Relaxed structures: GeBi2Te4 on HfS2

In the stack, the two sheets are strained by up to about 3% to share a cell.

The stack (Bi6Ge3Hf4S8Te12), relaxed in r2SCAN+rVV10:
33
Lattice="7.3727 0 0 -3.6863 6.3849 0 0 0 31.3825" pbc="T T F"
S 0 2.124 7.025
S 3.687 2.128 7.017
S -1.847 5.322 7.025
S 1.846 5.323 7.024
Hf 0 0 8.436
Hf 3.687 0.002 8.434
Hf 1.845 3.192 8.433
Hf 5.527 3.192 8.434
S -0.002 4.255 9.829
S 1.849 1.067 9.851
S 5.527 1.064 9.853
S 3.684 4.255 9.854
Te 0.307 0.166 13.32
Te 3.993 2.298 13.318
Te 0.317 4.431 13.347
Bi 2.765 0.178 15.099
Bi -0.922 2.292 15.101
Bi 2.774 4.426 15.102
Te 5.224 0.17 17.226
Te 1.538 2.298 17.228
Te -2.144 4.427 17.229
Ge 0.304 0.168 18.885
Ge 4.001 2.304 18.888
Ge 0.311 4.421 18.884
Te 2.768 0.169 20.54
Te -0.918 2.298 20.54
Te 2.767 4.427 20.541
Bi 5.224 0.17 22.664
Bi 1.54 2.297 22.665
Bi -2.147 4.428 22.665
Te 0.31 0.17 24.434
Te 3.996 2.298 24.433
Te 0.31 4.427 24.433
